Relaxed structures from a DFT study of the ligand transfer F* + TiCl4 → Cl* + TiFCl3, which hands Cl to a top Hf atom (originally bonded to 5 F and 3 O; already with 1 Cl in place of as many F) on fluorinated monoclinic HfO2(-111), with 18.3 F per nm²

They can include metastable forms and reference structures, such as a clean host or a free molecule. Learned potentials proposed many of the starting structures, and made any amorphous part.

A slab (ClF47Hf36O48), relaxed in r2SCAN+rVV10 with the first 48 atoms held:
132
Lattice="11.8704 0 0 -4.9449 11.0328 0 0 0 27.5" pbc="T T F"
F 9.338 1.95 6.002
F 3.736 5.632 6
F -1.868 9.308 6
F 6.496 1.331 6.55
F 0.893 5.012 6.549
F 7.156 8.689 6.55
F 2.478 2.904 6.79
F 8.741 6.584 6.793
F 3.136 10.257 6.793
F -0.059 2.375 6.91
F 6.208 6.051 6.912
F 0.603 9.726 6.913
F 7.902 3.656 7.112
F 2.297 7.333 7.113
F -3.308 11.009 7.113
F 10.588 0.273 7.436
F 4.982 3.952 7.436
F -0.624 7.63 7.437
O 4.238 0.622 7.831
Hf 9.644 2.478 7.787
O -1.368 4.301 7.831
Hf 4.039 6.155 7.787
O 4.898 7.978 7.832
Hf -1.566 9.832 7.786
Hf 6.326 0.195 8.047
Hf 0.721 3.875 8.045
Hf 6.986 7.552 8.046
Hf 3.796 2.488 8.232
Hf -1.809 6.166 8.234
Hf 4.457 9.844 8.233
F 8.348 0.873 8.5
F 2.743 4.551 8.499
F -2.862 8.229 8.502
Hf 0.484 0.349 8.714
Hf 6.749 4.027 8.713
Hf 1.143 7.705 8.713
F 1.806 2.053 8.871
O 5.873 2.157 8.941
F 8.072 5.729 8.873
O 0.267 5.835 8.941
F 2.467 9.407 8.875
O 6.533 9.512 8.942
O -0.677 2.062 9.205
O 5.588 5.74 9.205
O -0.017 9.419 9.206
O 8.494 3.226 9.455
O 2.889 6.904 9.455
O -2.716 10.583 9.456
O 3.811 2.915 10.169
O -1.795 6.593 10.173
O 4.471 10.267 10.172
O 6.601 0.202 10.478
O 0.996 3.881 10.476
O 7.263 7.555 10.483
O 0.211 0.25 10.817
O 6.477 3.929 10.816
O 0.872 7.608 10.815
Hf 5.503 1.972 11.087
Hf -0.101 5.65 11.086
Hf 6.164 9.327 11.091
O 4.21 0.418 11.265
Hf -0.296 2.312 11.299
O -1.394 4.097 11.259
Hf 5.976 5.988 11.302
O 4.872 7.775 11.27
Hf 0.367 9.666 11.298
O 9.63 1.683 11.533
Hf 8.532 3.472 11.513
O 4.027 5.363 11.539
Hf 2.925 7.15 11.513
O -1.58 9.037 11.539
Hf -2.68 10.823 11.513
Hf 8.343 0.13 11.714
Hf 2.737 3.811 11.71
Hf -2.869 7.481 11.722
O 1.756 1.854 11.983
O 8.028 5.525 11.995
O 2.421 9.208 11.988
O 7.243 1.903 12.333
O 1.638 5.582 12.33
O -3.966 9.255 12.336
O 4.423 2.859 12.632
O -1.17 6.535 12.64
O 5.093 10.223 12.641
O -0.275 2.551 13.358
O 6.014 6.237 13.356
O 0.399 9.909 13.353
O 2.652 0.052 13.602
O 8.941 3.724 13.597
O 3.311 7.405 13.605
F 0.172 0.053 13.941
O 2.364 3.626 13.851
F 6.426 3.732 13.917
O -3.236 7.29 13.867
F 0.833 7.41 13.931
O 3.028 10.98 13.856
Hf 1.491 1.762 14.074
Hf 7.76 5.42 14.1
Hf 2.153 9.116 14.088
F 5.489 1.217 14.304
F -0.101 4.884 14.341
F 6.157 8.58 14.317
Hf 4.435 3.289 14.566
Hf -1.154 6.967 14.572
Hf 5.104 10.657 14.576
Hf 7.504 1.906 14.745
Hf 1.925 5.587 14.755
Hf -3.691 9.253 14.764
O 9.595 1.495 14.974
O 4.01 5.161 14.953
Hf 4.862 6.986 15.035
O -1.601 8.833 14.963
Hf -0.753 10.659 15.034
Hf -1.415 3.305 15.063
F 3.245 1.83 15.372
F -2.332 5.496 15.371
F 3.917 9.192 15.373
F 0.347 2.133 15.679
F 6.602 5.808 15.696
F 0.999 9.483 15.691
F 8.237 3.455 15.846
F 2.718 7.074 15.904
F -2.894 10.741 15.906
F 5.757 2.866 16.002
F 0.18 6.559 16.01
F 6.427 10.232 16.016
F 7.348 0.772 16.247
F 1.784 4.443 16.252
F 8.013 8.115 16.26
F 4.509 0.155 16.815
F 5.171 7.51 16.819
Cl -1.159 3.759 17.355

A slab (Cl5F47Hf36O48Ti), relaxed in r2SCAN+rVV10 with the first 48 atoms held:
137
Lattice="11.8704 0 0 -4.9449 11.0328 0 0 0 27.5" pbc="T T F"
F 9.338 1.95 6.002
F 3.736 5.632 6
F -1.868 9.308 6
F 6.496 1.331 6.55
F 0.893 5.012 6.549
F 7.156 8.689 6.55
F 2.478 2.904 6.79
F 8.741 6.584 6.793
F 3.136 10.257 6.793
F -0.059 2.375 6.91
F 6.208 6.051 6.912
F 0.603 9.726 6.913
F 7.902 3.656 7.112
F 2.297 7.333 7.113
F -3.308 11.009 7.113
F 10.588 0.273 7.436
F 4.982 3.952 7.436
F -0.624 7.63 7.437
O 4.238 0.622 7.831
Hf 9.644 2.478 7.787
O -1.368 4.301 7.831
Hf 4.039 6.155 7.787
O 4.898 7.978 7.832
Hf -1.566 9.832 7.786
Hf 6.326 0.195 8.047
Hf 0.721 3.875 8.045
Hf 6.986 7.552 8.046
Hf 3.796 2.488 8.232
Hf -1.809 6.166 8.234
Hf 4.457 9.844 8.233
F 8.348 0.873 8.5
F 2.743 4.551 8.499
F -2.862 8.229 8.502
Hf 0.484 0.349 8.714
Hf 6.749 4.027 8.713
Hf 1.143 7.705 8.713
F 1.806 2.053 8.871
O 5.873 2.157 8.941
F 8.072 5.729 8.873
O 0.267 5.835 8.941
F 2.467 9.407 8.875
O 6.533 9.512 8.942
O -0.677 2.062 9.205
O 5.588 5.74 9.205
O -0.017 9.419 9.206
O 8.494 3.226 9.455
O 2.889 6.904 9.455
O -2.716 10.583 9.456
O 3.812 2.915 10.17
O -1.796 6.589 10.174
O 4.472 10.269 10.172
O 6.6 0.205 10.478
O 0.998 3.881 10.479
O 7.263 7.555 10.482
O 0.21 0.248 10.817
O 6.476 3.929 10.815
O 0.872 7.606 10.814
Hf 5.503 1.972 11.087
Hf -0.1 5.65 11.087
Hf 6.163 9.328 11.092
O 4.209 0.418 11.266
Hf -0.297 2.311 11.3
O -1.393 4.098 11.26
Hf 5.975 5.988 11.299
O 4.872 7.774 11.261
Hf 0.366 9.666 11.297
O 9.628 1.685 11.532
Hf 8.531 3.474 11.515
O 4.028 5.363 11.538
Hf 2.926 7.151 11.509
O -1.581 9.035 11.537
Hf -2.681 10.821 11.513
Hf 8.343 0.133 11.714
Hf 2.737 3.809 11.713
Hf -2.869 7.48 11.723
O 1.755 1.85 11.983
O 8.021 5.526 12.002
O 2.418 9.21 11.983
O 7.242 1.906 12.335
O 1.642 5.582 12.336
O -3.967 9.252 12.337
O 4.422 2.854 12.635
O -1.166 6.539 12.64
O 5.09 10.223 12.643
O -0.279 2.543 13.358
O 6.01 6.251 13.357
O 0.396 9.907 13.351
O 2.648 0.044 13.604
O 8.946 3.734 13.595
O 3.336 7.426 13.593
O 2.355 3.613 13.848
F 0.169 0.045 13.941
F 6.421 3.741 13.913
O -3.233 7.287 13.864
F 0.848 7.407 13.928
O 3.024 10.983 13.854
Hf 1.487 1.753 14.076
Hf 7.761 5.42 14.109
Hf 2.154 9.123 14.083
F 5.484 1.212 14.3
F -0.107 4.878 14.332
F 6.155 8.58 14.318
Hf 4.432 3.279 14.568
Hf -1.146 6.964 14.572
Hf 5.103 10.658 14.581
Hf 7.497 1.904 14.753
Hf 1.919 5.569 14.754
Hf -3.689 9.25 14.762
O 4.007 5.162 14.883
O 9.586 1.496 14.979
Hf 4.855 6.977 15.004
O -1.598 8.826 14.965
Hf -0.753 10.654 15.039
Hf -1.417 3.301 15.065
F 3.24 1.823 15.374
F -2.333 5.505 15.376
F 3.915 9.189 15.362
F 0.338 2.119 15.679
F 6.579 5.817 15.697
F 0.998 9.474 15.688
F 8.235 3.467 15.837
F 2.755 7.049 15.894
F -2.89 10.73 15.909
F 5.771 2.856 15.993
F 0.207 6.547 15.999
F 6.427 10.231 16.017
F 7.344 0.762 16.246
F 1.784 4.414 16.238
F 8.014 8.102 16.25
F 4.52 0.158 16.813
F 5.226 7.61 16.805
Cl -1.154 3.77 17.349
Cl 4.27 5.253 18.21
Cl 3.277 8.936 18.543
Ti 4.663 7.292 19.028
Cl 6.752 7.867 19.301
Cl 4.079 6.922 21.092

A slab (Cl5F47Hf36O48Ti), relaxed in r2SCAN+rVV10 with the first 48 atoms held:
137
Lattice="11.8704 0 0 -4.9449 11.0328 0 0 0 27.5" pbc="T T F"
F 9.338 1.95 6.002
F 3.736 5.632 6
F -1.868 9.308 6
F 6.496 1.331 6.55
F 0.893 5.012 6.549
F 7.156 8.689 6.55
F 2.478 2.904 6.79
F 8.741 6.584 6.793
F 3.136 10.257 6.793
F -0.059 2.375 6.91
F 6.208 6.051 6.912
F 0.603 9.726 6.913
F 7.902 3.656 7.112
F 2.297 7.333 7.113
F -3.308 11.009 7.113
F 10.588 0.273 7.436
F 4.982 3.952 7.436
F -0.624 7.63 7.437
O 4.238 0.622 7.831
Hf 9.644 2.478 7.787
O -1.368 4.301 7.831
Hf 4.039 6.155 7.787
O 4.898 7.978 7.832
Hf -1.566 9.832 7.786
Hf 6.326 0.195 8.047
Hf 0.721 3.875 8.045
Hf 6.986 7.552 8.046
Hf 3.796 2.488 8.232
Hf -1.809 6.166 8.234
Hf 4.457 9.844 8.233
F 8.348 0.873 8.5
F 2.743 4.551 8.499
F -2.862 8.229 8.502
Hf 0.484 0.349 8.714
Hf 6.749 4.027 8.713
Hf 1.143 7.705 8.713
F 1.806 2.053 8.871
O 5.873 2.157 8.941
F 8.072 5.729 8.873
O 0.267 5.835 8.941
F 2.467 9.407 8.875
O 6.533 9.512 8.942
O -0.677 2.062 9.205
O 5.588 5.74 9.205
O -0.017 9.419 9.206
O 8.494 3.226 9.455
O 2.889 6.904 9.455
O -2.716 10.583 9.456
O 3.812 2.915 10.17
O -1.796 6.589 10.174
O 4.472 10.269 10.172
O 6.6 0.205 10.479
O 0.998 3.881 10.479
O 7.264 7.555 10.483
O 0.21 0.248 10.817
O 6.476 3.929 10.815
O 0.872 7.606 10.814
Hf 5.503 1.972 11.087
Hf -0.1 5.65 11.086
Hf 6.163 9.328 11.093
O 4.209 0.418 11.266
Hf -0.297 2.312 11.3
O -1.393 4.098 11.26
Hf 5.975 5.988 11.298
O 4.872 7.774 11.261
Hf 0.366 9.666 11.297
O 9.628 1.685 11.532
Hf 8.531 3.474 11.515
O 4.029 5.362 11.538
Hf 2.926 7.15 11.509
O -1.581 9.035 11.536
Hf -2.681 10.821 11.513
Hf 8.343 0.133 11.715
Hf 2.737 3.809 11.713
Hf -2.869 7.479 11.723
O 1.755 1.85 11.983
O 8.021 5.525 12.002
O 2.419 9.21 11.983
O 7.242 1.907 12.335
O 1.642 5.582 12.334
O -3.966 9.253 12.337
O 4.422 2.854 12.636
O -1.165 6.539 12.64
O 5.09 10.225 12.644
O -0.279 2.544 13.358
O 6.011 6.25 13.356
O 0.396 9.908 13.35
O 2.647 0.043 13.604
O 8.946 3.733 13.595
O 3.335 7.424 13.593
O 2.356 3.614 13.85
F 0.169 0.047 13.943
F 6.421 3.741 13.914
O -3.233 7.286 13.863
F 0.848 7.407 13.928
O 3.024 10.984 13.854
Hf 1.487 1.754 14.076
Hf 7.762 5.419 14.109
Hf 2.154 9.123 14.081
F 5.485 1.211 14.301
F -0.105 4.879 14.334
F 6.157 8.581 14.315
Hf 4.431 3.279 14.569
Hf -1.145 6.965 14.571
Hf 5.101 10.658 14.583
Hf 7.496 1.905 14.755
Hf 1.921 5.571 14.757
Hf -3.688 9.25 14.758
O 4.008 5.162 14.884
O 9.586 1.497 14.981
Hf 4.858 6.976 15.001
O -1.598 8.826 14.962
Hf -0.753 10.654 15.04
Hf -1.416 3.302 15.064
F 3.24 1.821 15.373
F -2.332 5.505 15.374
F 3.914 9.187 15.359
F 0.339 2.123 15.679
F 6.581 5.817 15.696
F 0.998 9.475 15.687
F 8.23 3.471 15.837
F 2.759 7.049 15.897
F -2.891 10.729 15.909
F 5.767 2.855 15.995
F 0.207 6.551 16
F 6.424 10.229 16.019
F 7.345 0.763 16.247
F 1.788 4.417 16.241
F 8.018 8.103 16.247
F 4.518 0.155 16.816
F 5.242 7.62 16.796
Cl -1.159 3.771 17.348
Cl 4.309 5.267 18.208
Cl 3.331 8.971 18.539
Ti 4.707 7.314 19.017
Cl 6.798 7.882 19.279
Cl 4.13 6.95 21.083

A slab (Cl5F47Hf36O48Ti), relaxed in r2SCAN+rVV10 with the first 48 atoms held:
137
Lattice="11.8704 0 0 -4.9449 11.0328 0 0 0 27.5" pbc="T T F"
F 9.338 1.95 6.002
F 3.736 5.632 6
F -1.868 9.308 6
F 6.496 1.331 6.55
F 0.893 5.012 6.549
F 7.156 8.689 6.55
F 2.478 2.904 6.79
F 8.741 6.584 6.793
F 3.136 10.257 6.793
F -0.059 2.375 6.91
F 6.208 6.051 6.912
F 0.603 9.726 6.913
F 7.902 3.656 7.112
F 2.297 7.333 7.113
F -3.308 11.009 7.113
F 10.588 0.273 7.436
F 4.982 3.952 7.436
F -0.624 7.63 7.437
O 4.238 0.622 7.831
Hf 9.644 2.478 7.787
O -1.368 4.301 7.831
Hf 4.039 6.155 7.787
O 4.898 7.978 7.832
Hf -1.566 9.832 7.786
Hf 6.326 0.195 8.047
Hf 0.721 3.875 8.045
Hf 6.986 7.552 8.046
Hf 3.796 2.488 8.232
Hf -1.809 6.166 8.234
Hf 4.457 9.844 8.233
F 8.348 0.873 8.5
F 2.743 4.551 8.499
F -2.862 8.229 8.502
Hf 0.484 0.349 8.714
Hf 6.749 4.027 8.713
Hf 1.143 7.705 8.713
F 1.806 2.053 8.871
O 5.873 2.157 8.941
F 8.072 5.729 8.873
O 0.267 5.835 8.941
F 2.467 9.407 8.875
O 6.533 9.512 8.942
O -0.677 2.062 9.205
O 5.588 5.74 9.205
O -0.017 9.419 9.206
O 8.494 3.226 9.455
O 2.889 6.904 9.455
O -2.716 10.583 9.456
O 3.811 2.915 10.17
O -1.795 6.591 10.173
O 4.473 10.268 10.171
O 6.6 0.205 10.477
O 0.997 3.881 10.479
O 7.264 7.555 10.483
O 0.211 0.249 10.817
O 6.476 3.929 10.816
O 0.871 7.606 10.815
Hf 5.502 1.972 11.087
Hf -0.101 5.651 11.087
Hf 6.165 9.327 11.092
O 4.209 0.419 11.268
Hf -0.296 2.312 11.301
O -1.393 4.097 11.26
Hf 5.975 5.989 11.303
O 4.871 7.775 11.266
Hf 0.366 9.666 11.296
O 9.63 1.684 11.532
Hf 8.532 3.473 11.513
O 4.028 5.363 11.541
Hf 2.926 7.151 11.512
O -1.581 9.036 11.536
Hf -2.681 10.822 11.513
Hf 8.344 0.131 11.71
Hf 2.737 3.81 11.713
Hf -2.868 7.48 11.723
O 1.755 1.851 11.984
O 8.029 5.524 11.995
O 2.419 9.209 11.981
O 7.243 1.905 12.335
O 1.64 5.582 12.336
O -3.966 9.254 12.339
O 4.421 2.857 12.636
O -1.168 6.537 12.641
O 5.093 10.222 12.639
O 0.393 9.902 13.35
O -0.275 2.552 13.359
O 6.019 6.251 13.352
O 2.648 0.046 13.605
O 8.939 3.723 13.598
O 3.312 7.417 13.605
O 3.028 10.979 13.842
F 0.17 0.052 13.94
O 2.36 3.619 13.85
F 6.422 3.741 13.903
O -3.234 7.289 13.866
F 0.837 7.407 13.936
Hf 1.489 1.759 14.077
Hf 7.76 5.422 14.098
Hf 2.152 9.121 14.081
F 5.486 1.205 14.287
F -0.106 4.883 14.342
F 6.152 8.585 14.317
Hf 4.438 3.286 14.568
Hf -1.152 6.966 14.575
Hf 5.101 10.653 14.576
Hf 7.504 1.904 14.731
Hf 1.927 5.583 14.747
Hf -3.691 9.255 14.761
O 4.009 5.161 14.906
O 9.597 1.494 14.968
Hf 4.86 6.986 15.034
O -1.602 8.831 14.967
Hf -0.752 10.657 15.035
Hf -1.417 3.303 15.066
F 3.247 1.827 15.373
F -2.335 5.497 15.374
F 3.905 9.198 15.377
F 0.344 2.13 15.681
F 6.581 5.786 15.687
F 0.996 9.476 15.689
F 8.242 3.45 15.846
F 2.742 7.048 15.914
F -2.892 10.737 15.91
F 5.799 2.831 15.972
F 0.182 6.559 16.013
F 6.428 10.235 16.015
F 7.362 0.744 16.22
F 1.777 4.436 16.242
F 8.011 8.11 16.254
F 4.52 0.162 16.813
F 5.203 7.547 16.804
Cl -1.164 3.753 17.362
Cl 4.349 4.566 18.189
Cl 7.679 5.812 18.661
Cl 7.033 2.36 19.017
Ti 6.223 4.345 19.312
Cl 5.805 4.641 21.419

A slab (Cl2F46Hf36O48), relaxed in r2SCAN+rVV10 with the first 48 atoms held:
132
Lattice="11.8704 0 0 -4.9449 11.0328 0 0 0 27.5" pbc="T T F"
F 9.338 1.95 6.002
F 3.736 5.632 6
F -1.868 9.308 6
F 6.496 1.331 6.55
F 0.893 5.012 6.549
F 7.156 8.689 6.55
F 2.478 2.904 6.79
F 8.741 6.584 6.793
F 3.136 10.257 6.793
F -0.059 2.375 6.91
F 6.208 6.051 6.912
F 0.603 9.726 6.913
F 7.902 3.656 7.112
F 2.297 7.333 7.113
F -3.308 11.009 7.113
F 10.588 0.273 7.436
F 4.982 3.952 7.436
F -0.624 7.63 7.437
O 4.238 0.622 7.831
Hf 9.644 2.478 7.787
O -1.368 4.301 7.831
Hf 4.039 6.155 7.787
O 4.898 7.978 7.832
Hf -1.566 9.832 7.786
Hf 6.326 0.195 8.047
Hf 0.721 3.875 8.045
Hf 6.986 7.552 8.046
Hf 3.796 2.488 8.232
Hf -1.809 6.166 8.234
Hf 4.457 9.844 8.233
F 8.348 0.873 8.5
F 2.743 4.551 8.499
F -2.862 8.229 8.502
Hf 0.484 0.349 8.714
Hf 6.749 4.027 8.713
Hf 1.143 7.705 8.713
F 1.806 2.053 8.871
O 5.873 2.157 8.941
F 8.072 5.729 8.873
O 0.267 5.835 8.941
F 2.467 9.407 8.875
O 6.533 9.512 8.942
O -0.677 2.062 9.205
O 5.588 5.74 9.205
O -0.017 9.419 9.206
O 8.494 3.226 9.455
O 2.889 6.904 9.455
O -2.716 10.583 9.456
O 3.816 2.913 10.167
O -1.796 6.59 10.167
O 4.47 10.269 10.183
O 6.608 0.209 10.502
O 1 3.871 10.468
O 7.261 7.57 10.489
O 0.214 0.247 10.82
O 6.475 3.925 10.818
O 0.87 7.609 10.814
Hf 5.511 1.973 11.091
Hf -0.094 5.643 11.076
Hf 6.144 9.341 11.12
O -1.389 4.094 11.244
O 4.205 0.421 11.268
Hf -0.301 2.308 11.289
Hf 5.976 5.998 11.31
O 4.864 7.778 11.266
Hf 0.37 9.669 11.301
O 9.623 1.689 11.518
Hf 8.532 3.482 11.515
Hf 2.924 7.146 11.514
O -1.588 9.035 11.537
Hf -2.675 10.821 11.503
O 4.036 5.359 11.554
Hf 8.365 0.128 11.749
Hf 2.74 3.807 11.703
Hf -2.87 7.467 11.705
O 1.762 1.847 11.984
O 8.01 5.534 11.989
O 2.424 9.203 11.987
O 1.638 5.572 12.315
O 7.249 1.911 12.366
O -3.976 9.258 12.37
O 4.413 2.848 12.629
O -1.166 6.519 12.618
O 5.115 10.236 12.69
O -0.292 2.5 13.346
O 0.392 9.921 13.344
O 6.041 6.331 13.365
O 2.596 0.005 13.617
O 8.968 3.792 13.567
O 3.289 7.379 13.603
O 2.356 3.619 13.847
F 6.39 3.777 13.884
O -3.204 7.277 13.851
F 0.828 7.4 13.909
O 3.004 10.967 13.881
Hf 1.468 1.759 14.063
Hf 7.753 5.426 14.121
Hf 2.133 9.101 14.074
F 0.148 0.014 14.215
F 5.463 1.216 14.294
F -0.091 4.866 14.314
Hf -1.135 6.938 14.549
F 6.171 8.7 14.513
Hf 4.409 3.294 14.558
Hf -3.581 9.245 14.645
Hf 7.464 1.932 14.729
Hf 1.939 5.589 14.748
Hf 5.023 10.691 14.698
O 9.526 1.574 14.885
O 4.025 5.176 14.92
O -1.532 8.811 14.912
Hf -1.426 3.33 15.052
Hf 4.859 7.016 15.055
Hf -0.743 10.666 15.068
F 3.231 1.806 15.353
F -2.322 5.506 15.391
F 3.855 9.128 15.354
F 0.38 2.266 15.668
F 6.596 5.843 15.707
F 0.993 9.488 15.691
F 8.144 3.555 15.769
F 2.701 7.059 15.912
F -2.81 10.658 15.938
F 5.736 2.867 15.984
F 0.197 6.524 15.991
F 7.358 0.804 16.241
F 8.034 8.194 16.206
F 1.825 4.45 16.253
F 4.565 0.198 16.826
F 5.102 7.437 16.872
Cl 5.975 10.598 16.86
Cl -1.289 3.674 17.368
